Relaxed structures from a DFT study of the etch step (*O)2(*SiH)SiF + HF(g) + H2O(g) → (*O)2SiF2 + *SiH2 + H2O(g) (HF breaking the Si-Si dimer bond, with H2O as the proton's relay; O inserted in two of its back bonds) on Si(100)-(2×1), with one H on each dimer atom

They can include metastable forms and reference structures, such as a clean host or a free molecule. Learned potentials proposed many of the starting structures, and made any amorphous part.

A slab (FH23O2Si56), relaxed in r2SCAN+rVV10 with the first 32 atoms held:
82
Lattice="10.8715 0 0 0 10.8715 0 0 0 22.5" pbc="T T F"
H 0.806 0.806 6.005
H 6.239 0.804 6
H 1.912 1.912 6.005
H 7.35 1.914 6
H 3.524 3.524 6.005
H 8.957 3.522 6
H 4.63 4.63 6.005
H 10.068 4.632 6
H 0.804 6.239 6
H 6.242 6.242 6.005
H 7.348 7.348 6.005
H 1.914 7.35 6
H 3.522 8.957 6
H 8.959 8.959 6.005
H 4.632 10.068 6
H 10.066 10.066 6.005
Si 0 0 6.928
Si 5.436 0 6.928
Si 2.718 2.718 6.928
Si 8.154 2.718 6.928
Si 0 5.436 6.928
Si 5.436 5.436 6.928
Si 2.718 8.154 6.928
Si 8.154 8.154 6.928
Si 4.077 1.359 8.287
Si 9.513 1.359 8.287
Si 1.359 4.077 8.287
Si 6.795 4.077 8.287
Si 4.077 6.795 8.287
Si 9.513 6.795 8.287
Si 1.359 9.513 8.287
Si 6.795 9.513 8.287
Si 8.127 0.027 9.639
Si 5.446 2.708 9.641
Si 10.852 2.741 9.646
Si 8.165 5.418 9.647
Si 2.698 5.456 9.645
Si 0.044 8.108 9.635
Si 5.414 8.173 9.645
Si 2.736 10.859 9.647
Si 1.366 1.374 10.939
Si 4.069 4.084 10.938
Si 6.779 6.788 10.94
Si 9.527 9.497 10.871
Si 6.779 1.375 11.068
Si 9.508 4.077 11.073
Si 1.375 6.778 11.1
Si 4.079 9.517 11.074
Si 8.178 8.157 12.2
Si 10.869 10.845 12.199
Si 2.721 2.746 12.28
Si 5.409 5.43 12.282
Si 5.425 0.019 12.468
Si 8.134 2.73 12.47
Si 10.866 5.419 12.488
Si 2.734 8.158 12.488
Si 9.514 1.206 13.647
Si 6.948 9.514 13.65
Si 9.447 6.876 13.703
Si 1.279 9.577 13.703
Si 3.991 1.428 13.751
Si 1.243 3.84 13.758
Si 6.726 4.163 13.754
Si 4.314 6.91 13.759
Si 2.178 0.478 14.943
Si 0.357 2.044 14.906
Si 7.674 5.978 14.946
Si 6.109 7.799 14.906
Si 10.37 8.655 14.933
Si 8.672 10.355 14.929
Si 5.086 3.067 15.046
O 1.978 4.417 15.123
O 3.75 6.18 15.132
Si 3.468 4.688 15.674
H 2.541 0.091 16.336
H 5.666 2.483 16.291
H 10.858 2.505 16.274
H 8.059 5.618 16.342
H 5.643 8.171 16.272
H 10.748 8.275 16.325
H 8.267 10.763 16.306
F 3.402 4.747 17.255

A slab (FH23O2Si56), relaxed in r2SCAN+rVV10 with the first 32 atoms held:
82
Lattice="10.8715 0 0 0 10.8715 0 0 0 27.5" pbc="T T F"
H 0.806 0.806 6.005
H 6.239 0.804 6
H 1.912 1.912 6.005
H 7.35 1.914 6
H 3.524 3.524 6.005
H 8.957 3.522 6
H 4.63 4.63 6.005
H 10.068 4.632 6
H 0.804 6.239 6
H 6.242 6.242 6.005
H 7.348 7.348 6.005
H 1.914 7.35 6
H 3.522 8.957 6
H 8.959 8.959 6.005
H 4.632 10.068 6
H 10.066 10.066 6.005
Si 0 0 6.928
Si 5.436 0 6.928
Si 2.718 2.718 6.928
Si 8.154 2.718 6.928
Si 0 5.436 6.928
Si 5.436 5.436 6.928
Si 2.718 8.154 6.928
Si 8.154 8.154 6.928
Si 4.077 1.359 8.287
Si 9.513 1.359 8.287
Si 1.359 4.077 8.287
Si 6.795 4.077 8.287
Si 4.077 6.795 8.287
Si 9.513 6.795 8.287
Si 1.359 9.513 8.287
Si 6.795 9.513 8.287
Si 8.126 0.027 9.639
Si 5.446 2.708 9.642
Si 10.852 2.739 9.645
Si 8.166 5.417 9.647
Si 2.697 5.456 9.644
Si 0.044 8.11 9.635
Si 5.414 8.173 9.646
Si 2.737 10.858 9.647
Si 1.367 1.375 10.94
Si 4.069 4.085 10.936
Si 6.778 6.787 10.94
Si 9.527 9.498 10.87
Si 6.779 1.375 11.068
Si 9.507 4.075 11.073
Si 1.376 6.778 11.098
Si 4.078 9.517 11.074
Si 8.18 8.156 12.199
Si 10.87 10.845 12.199
Si 2.723 2.745 12.281
Si 5.408 5.43 12.282
Si 5.425 0.019 12.47
Si 8.135 2.729 12.47
Si 10.866 5.419 12.486
Si 2.735 8.158 12.488
Si 9.514 1.205 13.648
Si 6.95 9.513 13.648
Si 9.449 6.875 13.703
Si 1.279 9.577 13.703
Si 3.991 1.428 13.752
Si 1.244 3.84 13.756
Si 6.725 4.162 13.753
Si 4.315 6.91 13.759
Si 2.177 0.479 14.943
Si 0.359 2.044 14.905
Si 7.675 5.977 14.942
Si 6.111 7.797 14.905
Si 10.372 8.653 14.933
Si 8.675 10.352 14.928
Si 5.086 3.067 15.045
O 1.976 4.417 15.122
O 3.747 6.179 15.13
Si 3.466 4.688 15.674
H 2.541 0.093 16.337
H 5.669 2.483 16.289
H 10.858 2.507 16.273
H 8.061 5.614 16.337
H 5.649 8.169 16.273
H 10.753 8.272 16.324
H 8.266 10.761 16.303
F 3.398 4.749 17.255

A slab (F2H26O3Si56), relaxed in r2SCAN+rVV10 with the first 32 atoms held:
87
Lattice="10.8715 0 0 0 10.8715 0 0 0 27.5" pbc="T T F"
H 0.806 0.806 6.005
H 6.239 0.804 6
H 1.912 1.912 6.005
H 7.35 1.914 6
H 3.524 3.524 6.005
H 8.957 3.522 6
H 4.63 4.63 6.005
H 10.068 4.632 6
H 0.804 6.239 6
H 6.242 6.242 6.005
H 7.348 7.348 6.005
H 1.914 7.35 6
H 3.522 8.957 6
H 8.959 8.959 6.005
H 4.632 10.068 6
H 10.066 10.066 6.005
Si 0 0 6.928
Si 5.436 0 6.928
Si 2.718 2.718 6.928
Si 8.154 2.718 6.928
Si 0 5.436 6.928
Si 5.436 5.436 6.928
Si 2.718 8.154 6.928
Si 8.154 8.154 6.928
Si 4.077 1.359 8.287
Si 9.513 1.359 8.287
Si 1.359 4.077 8.287
Si 6.795 4.077 8.287
Si 4.077 6.795 8.287
Si 9.513 6.795 8.287
Si 1.359 9.513 8.287
Si 6.795 9.513 8.287
Si 2.731 0.004 9.645
Si 8.122 0.027 9.638
Si 5.441 2.704 9.645
Si 2.697 5.45 9.645
Si 8.181 5.411 9.645
Si 0.04 8.104 9.636
Si 5.415 8.177 9.64
Si 10.855 2.741 9.651
Si 4.059 4.073 10.945
Si 6.794 6.789 10.917
Si 9.519 9.494 10.866
Si 1.37 1.391 10.96
Si 6.776 1.371 11.073
Si 9.52 4.074 11.091
Si 1.371 6.766 11.097
Si 4.082 9.542 11.053
Si 5.431 5.427 12.24
Si 8.173 8.152 12.203
Si 10.863 10.84 12.185
Si 2.723 2.752 12.336
Si 2.734 8.18 12.431
Si 5.419 0.022 12.484
Si 8.131 2.726 12.47
Si 0.011 5.408 12.527
Si 9.491 1.177 13.634
Si 6.71 4.156 13.743
Si 4.295 6.904 13.662
Si 9.438 6.868 13.706
Si 6.918 9.48 13.663
Si 1.278 9.568 13.671
Si 3.99 1.418 13.798
Si 1.233 3.817 13.848
Si 0.339 1.971 14.911
Si 7.658 5.964 14.937
O 3.536 6.107 14.878
Si 6.056 7.751 14.904
Si 10.376 8.647 14.917
Si 8.658 10.326 14.924
Si 2.176 0.426 14.962
Si 5.084 3.081 15.073
O 1.914 4.288 15.302
Si 3.445 4.698 15.653
H 10.789 2.404 16.279
H 5.705 2.545 16.315
H 8.04 5.598 16.334
H 5.577 8.113 16.27
H 10.769 8.273 16.308
H 8.274 10.749 16.302
H 2.502 10.807 16.325
F 3.496 5.063 17.208
F 3.027 2.287 17.26
H 0.671 3.849 17.642
H 2.345 2.777 17.746
O 1.293 3.719 18.368
H 1.801 4.54 18.401

A slab (F2H26O3Si56), relaxed in r2SCAN+rVV10 with the first 32 atoms held:
87
Lattice="10.8715 0 0 0 10.8715 0 0 0 27.5" pbc="T T F"
H 0.806 0.806 6.005
H 6.239 0.804 6
H 1.912 1.912 6.005
H 7.35 1.914 6
H 3.524 3.524 6.005
H 8.957 3.522 6
H 4.63 4.63 6.005
H 10.068 4.632 6
H 0.804 6.239 6
H 6.242 6.242 6.005
H 7.348 7.348 6.005
H 1.914 7.35 6
H 3.522 8.957 6
H 8.959 8.959 6.005
H 4.632 10.068 6
H 10.066 10.066 6.005
Si 0 0 6.928
Si 5.436 0 6.928
Si 2.718 2.718 6.928
Si 8.154 2.718 6.928
Si 0 5.436 6.928
Si 5.436 5.436 6.928
Si 2.718 8.154 6.928
Si 8.154 8.154 6.928
Si 4.077 1.359 8.287
Si 9.513 1.359 8.287
Si 1.359 4.077 8.287
Si 6.795 4.077 8.287
Si 4.077 6.795 8.287
Si 9.513 6.795 8.287
Si 1.359 9.513 8.287
Si 6.795 9.513 8.287
Si 8.126 0.033 9.636
Si 5.448 2.71 9.644
Si 10.847 2.739 9.641
Si 8.158 5.42 9.647
Si 2.704 5.457 9.645
Si 0.048 8.112 9.636
Si 5.413 8.167 9.649
Si 2.74 10.849 9.648
Si 1.362 1.369 10.924
Si 4.081 4.093 10.943
Si 9.529 9.507 10.863
Si 6.771 6.782 10.953
Si 6.779 1.376 11.071
Si 9.497 4.074 11.064
Si 1.387 6.783 11.097
Si 4.077 9.502 11.084
Si 8.177 8.17 12.184
Si 0.003 10.845 12.2
Si 2.718 2.741 12.25
Si 5.415 5.423 12.322
Si 5.422 0.017 12.464
Si 8.128 2.736 12.478
Si 10.86 5.424 12.454
Si 2.747 8.138 12.522
Si 9.525 1.222 13.646
Si 6.95 9.517 13.645
Si 3.984 1.436 13.723
Si 1.253 3.863 13.711
Si 9.451 6.885 13.664
Si 1.283 9.577 13.708
Si 6.733 4.152 13.804
Si 4.336 6.898 13.825
Si 2.187 0.485 14.934
Si 0.385 2.069 14.882
Si 7.717 5.989 14.946
Si 6.148 7.805 14.933
Si 10.373 8.647 14.923
Si 8.685 10.357 14.911
O 2.007 4.511 15.019
Si 5.062 3.04 15.06
O 3.848 6.171 15.232
Si 3.462 4.676 15.705
H 2.551 0.119 16.334
H 5.593 2.33 16.257
H 0.019 2.543 16.256
H 8.244 5.694 16.305
H 5.708 8.194 16.302
H 10.736 8.256 16.316
H 8.271 10.764 16.292
H 7.909 2.12 16.987
H 8.97 3.231 17.019
O 8.08 3.01 17.313
F 3.235 4.663 17.266
F 6.131 4.704 17.335
H 6.865 4.095 17.351

A slab (F2H26O3Si56), relaxed in r2SCAN+rVV10 with the first 32 atoms held:
87
Lattice="10.8715 0 0 0 10.8715 0 0 0 27.5" pbc="T T F"
H 0.806 0.806 6.005
H 6.239 0.804 6
H 1.912 1.912 6.005
H 7.35 1.914 6
H 3.524 3.524 6.005
H 8.957 3.522 6
H 4.63 4.63 6.005
H 10.068 4.632 6
H 0.804 6.239 6
H 6.242 6.242 6.005
H 7.348 7.348 6.005
H 1.914 7.35 6
H 3.522 8.957 6
H 8.959 8.959 6.005
H 4.632 10.068 6
H 10.066 10.066 6.005
Si 0 0 6.928
Si 5.436 0 6.928
Si 2.718 2.718 6.928
Si 8.154 2.718 6.928
Si 0 5.436 6.928
Si 5.436 5.436 6.928
Si 2.718 8.154 6.928
Si 8.154 8.154 6.928
Si 4.077 1.359 8.287
Si 9.513 1.359 8.287
Si 1.359 4.077 8.287
Si 6.795 4.077 8.287
Si 4.077 6.795 8.287
Si 9.513 6.795 8.287
Si 1.359 9.513 8.287
Si 6.795 9.513 8.287
Si 8.126 0.032 9.636
Si 5.448 2.711 9.644
Si 10.847 2.739 9.64
Si 8.155 5.422 9.646
Si 2.704 5.457 9.645
Si 0.049 8.112 9.636
Si 5.413 8.168 9.65
Si 2.742 10.846 9.647
Si 1.363 1.366 10.921
Si 4.08 4.094 10.944
Si 9.529 9.506 10.865
Si 6.769 6.783 10.956
Si 6.78 1.376 11.07
Si 9.493 4.075 11.06
Si 1.387 6.782 11.099
Si 4.077 9.5 11.088
Si 2.717 2.737 12.247
Si 8.179 8.168 12.187
Si 0.004 10.846 12.199
Si 5.408 5.429 12.325
Si 10.855 5.422 12.449
Si 5.425 0.017 12.464
Si 8.131 2.736 12.476
Si 2.746 8.137 12.527
Si 9.539 1.231 13.648
Si 6.957 9.523 13.645
Si 3.986 1.434 13.723
Si 1.252 3.862 13.7
Si 9.453 6.883 13.67
Si 1.284 9.58 13.708
Si 6.735 4.159 13.795
Si 4.338 6.904 13.838
Si 2.187 0.49 14.934
Si 0.391 2.081 14.899
Si 6.156 7.811 14.934
Si 10.373 8.651 14.923
Si 8.69 10.367 14.909
O 2.025 4.555 14.97
Si 7.718 5.988 14.951
Si 5.06 3.051 15.05
O 3.873 6.188 15.262
Si 3.461 4.688 15.697
H 2.558 0.116 16.33
H 5.606 2.365 16.258
H 0.015 2.547 16.267
H 8.225 5.671 16.311
H 5.717 8.202 16.303
H 10.738 8.265 16.318
H 8.274 10.78 16.289
H 7.898 2.447 16.936
F 3.19 4.642 17.253
F 6.019 4.838 17.376
H 6.732 4.211 17.485
O 7.946 3.149 17.595
H 8.027 2.699 18.442

A slab (F2H26O3Si56), relaxed in r2SCAN+rVV10 with the first 32 atoms held:
87
Lattice="10.8715 0 0 0 10.8715 0 0 0 27.5" pbc="T T F"
H 0.806 0.806 6.005
H 6.239 0.804 6
H 1.912 1.912 6.005
H 7.35 1.914 6
H 3.524 3.524 6.005
H 8.957 3.522 6
H 4.63 4.63 6.005
H 10.068 4.632 6
H 0.804 6.239 6
H 6.242 6.242 6.005
H 7.348 7.348 6.005
H 1.914 7.35 6
H 3.522 8.957 6
H 8.959 8.959 6.005
H 4.632 10.068 6
H 10.066 10.066 6.005
Si 0 0 6.928
Si 5.436 0 6.928
Si 2.718 2.718 6.928
Si 8.154 2.718 6.928
Si 0 5.436 6.928
Si 5.436 5.436 6.928
Si 2.718 8.154 6.928
Si 8.154 8.154 6.928
Si 4.077 1.359 8.287
Si 9.513 1.359 8.287
Si 1.359 4.077 8.287
Si 6.795 4.077 8.287
Si 4.077 6.795 8.287
Si 9.513 6.795 8.287
Si 1.359 9.513 8.287
Si 6.795 9.513 8.287
Si 8.121 0.029 9.636
Si 5.444 2.707 9.643
Si 10.857 2.74 9.649
Si 2.697 5.45 9.645
Si 8.175 5.414 9.648
Si 0.042 8.106 9.636
Si 5.414 8.178 9.641
Si 2.734 10.866 9.647
Si 4.062 4.074 10.943
Si 6.784 6.791 10.926
Si 9.52 9.498 10.863
Si 1.372 1.383 10.952
Si 6.779 1.376 11.07
Si 9.521 4.077 11.083
Si 1.371 6.766 11.097
Si 4.079 9.527 11.066
Si 8.181 8.151 12.198
Si 10.856 10.849 12.185
Si 2.73 2.74 12.319
Si 5.413 5.436 12.254
Si 5.419 0.026 12.474
Si 8.137 2.732 12.466
Si 0.012 5.407 12.518
Si 2.729 8.162 12.457
Si 9.512 1.208 13.648
Si 6.937 9.505 13.642
Si 6.718 4.17 13.727
Si 4.297 6.903 13.717
Si 9.448 6.872 13.708
Si 1.268 9.573 13.664
Si 4.003 1.422 13.797
Si 1.257 3.823 13.818
Si 2.167 0.436 14.942
Si 0.356 2.012 14.933
Si 7.668 5.971 14.936
Si 6.09 7.779 14.882
Si 10.377 8.654 14.924
Si 8.669 10.345 14.912
O 3.67 6.156 15.04
Si 5.11 3.092 15.06
O 1.984 4.332 15.215
Si 3.478 4.696 15.707
H 5.814 2.549 16.257
H 10.845 2.453 16.304
H 8.035 5.607 16.335
H 5.614 8.151 16.254
H 10.768 8.288 16.316
H 2.472 10.781 16.299
H 8.249 10.757 16.29
H 5.953 0.269 17.043
H 4.809 10.118 17.085
F 3.388 2.062 17.295
F 3.474 4.912 17.27
O 5.076 0.113 17.41
H 4.005 1.336 17.362

A slab (F2H24O2Si56), relaxed in r2SCAN+rVV10 with the first 32 atoms held:
84
Lattice="10.8715 0 0 0 10.8715 0 0 0 27.5" pbc="T T F"
H 0.806 0.806 6.005
H 6.239 0.804 6
H 1.912 1.912 6.005
H 7.35 1.914 6
H 3.524 3.524 6.005
H 8.957 3.522 6
H 4.63 4.63 6.005
H 10.068 4.632 6
H 0.804 6.239 6
H 6.242 6.242 6.005
H 7.348 7.348 6.005
H 1.914 7.35 6
H 3.522 8.957 6
H 8.959 8.959 6.005
H 4.632 10.068 6
H 10.066 10.066 6.005
Si 0 0 6.928
Si 5.436 0 6.928
Si 2.718 2.718 6.928
Si 8.154 2.718 6.928
Si 0 5.436 6.928
Si 5.436 5.436 6.928
Si 2.718 8.154 6.928
Si 8.154 8.154 6.928
Si 4.077 1.359 8.287
Si 9.513 1.359 8.287
Si 1.359 4.077 8.287
Si 6.795 4.077 8.287
Si 4.077 6.795 8.287
Si 9.513 6.795 8.287
Si 1.359 9.513 8.287
Si 6.795 9.513 8.287
Si 8.13 0.026 9.639
Si 0.001 2.727 9.646
Si 5.446 2.698 9.648
Si 8.161 5.42 9.616
Si 2.699 5.454 9.644
Si 0.038 8.117 9.638
Si 5.411 8.168 9.641
Si 2.729 0.007 9.675
Si 4.07 4.082 10.94
Si 6.805 6.795 10.918
Si 9.536 9.516 10.887
Si 1.4 1.432 11.015
Si 9.478 4.056 11.007
Si 6.78 1.357 11.075
Si 1.362 6.769 11.09
Si 4.062 9.489 11.074
Si 5.474 5.396 12.234
Si 8.164 8.177 12.205
Si 0.029 10.851 12.218
Si 8.167 2.716 12.447
Si 2.738 2.858 12.412
Si 10.78 5.416 12.402
Si 2.73 8.115 12.507
Si 5.4 10.868 12.453
Si 9.554 1.221 13.667
Si 6.768 4.131 13.737
Si 4.331 6.789 13.704
Si 9.428 6.878 13.683
Si 6.9 9.492 13.672
Si 1.289 9.559 13.727
Si 4.018 1.419 13.763
Si 1.123 3.977 13.814
Si 0.418 2.064 14.944
O 3.79 5.751 14.893
Si 7.681 5.956 14.939
Si 6.064 7.735 14.919
Si 10.349 8.65 14.927
Si 8.659 10.354 14.916
Si 2.21 0.463 14.956
Si 5.494 2.681 15.083
O 1.369 4.975 15.132
H 6.451 1.736 15.732
Si 2.563 5.686 15.908
H 4.775 3.403 16.165
H 0.017 2.459 16.327
H 8.087 5.597 16.329
H 5.584 8.082 16.29
H 10.667 8.278 16.332
H 8.28 10.743 16.304
H 2.563 0.087 16.356
F 2.14 7.132 16.37
F 2.953 4.903 17.211
